Relaxed point defects in Te3Sr4BiLi (Pmmn)

Each is one defect in a periodic cell, named by the atoms that it adds and removes. Nearby atoms may have rearranged, and its site needn't be the most stable one. Unless it was free, the lattice is the bulk crystal's, which may come from another functional.

One Te vacancy (Bi8Li8Sr32Te23), relaxed in r2SCAN+rVV10:
71
Lattice="-9.5063 0 8.2125 9.5063 0 8.2125 0 15.9559 16.425" pbc="T T T"
Sr 1.188 1.86 4.674
Te -1.18 0.042 6.133
Te 3.556 0.042 6.133
Te -5.947 0.04 6.16
Li -1.189 3.957 6.171
Bi -3.57 3.97 7.547
Bi 1.188 3.968 7.522
Sr -1.186 1.905 8.945
Sr 3.563 1.905 8.945
Sr -1.185 6.058 8.941
Sr -5.977 1.889 8.969
Te 1.188 8.015 10.282
Te -5.938 3.988 11.669
Te -1.185 3.986 11.677
Te 3.562 3.986 11.677
Te 8.315 3.988 11.669
Sr -1.194 9.875 11.675
Sr -3.562 1.885 12.961
Sr 1.188 1.886 12.961
Sr 5.938 1.885 12.961
Sr -3.563 6.087 12.971
Sr 1.188 6.089 12.97
Sr 5.94 6.087 12.971
Te -1.183 0.04 14.372
Li -5.941 3.957 14.384
Li -1.188 3.969 14.395
Li 3.565 3.969 14.395
Te -5.941 7.943 14.362
Te -1.19 7.945 14.364
Te 3.566 7.945 14.364
Sr -3.569 9.897 15.692
Sr 1.188 9.893 15.69
Sr 5.946 9.897 15.692
Sr 1.188 14.065 15.728
Bi -3.56 3.97 15.759
Bi 1.188 3.977 15.764
Bi -1.185 11.982 17.093
Bi 3.561 11.982 17.093
Sr -1.153 1.889 17.181
Sr -5.944 6.058 17.154
Sr -1.193 6.064 17.16
Sr 3.57 6.064 17.16
Te -3.568 8.013 18.489
Te 1.188 8.016 18.488
Te 5.944 8.013 18.489
Li -3.558 11.999 18.464
Li 1.188 11.965 18.461
Li 5.935 11.999 18.464
Sr -1.128 14.105 19.846
Sr 3.505 14.105 19.846
Sr -5.936 9.875 19.887
Sr -1.189 9.872 19.884
Sr 3.566 9.872 19.884
Sr -5.938 14.068 19.894
Sr 1.188 6.084 21.181
Te -8.318 11.979 21.188
Te -3.544 11.986 21.171
Te 1.188 11.966 21.175
Te 5.92 11.986 21.171
Te -1.189 7.943 22.574
Sr 1.188 9.89 23.908
Sr -3.554 14.049 23.892
Sr 1.188 14.045 23.9
Sr 5.931 14.049 23.892
Bi -1.188 11.973 25.315
Bi 3.565 11.973 25.315
Li 1.188 11.978 26.682
Te -3.572 15.914 26.698
Te 1.188 15.913 26.703
Te 5.948 15.914 26.698
Sr -1.191 14.068 28.106
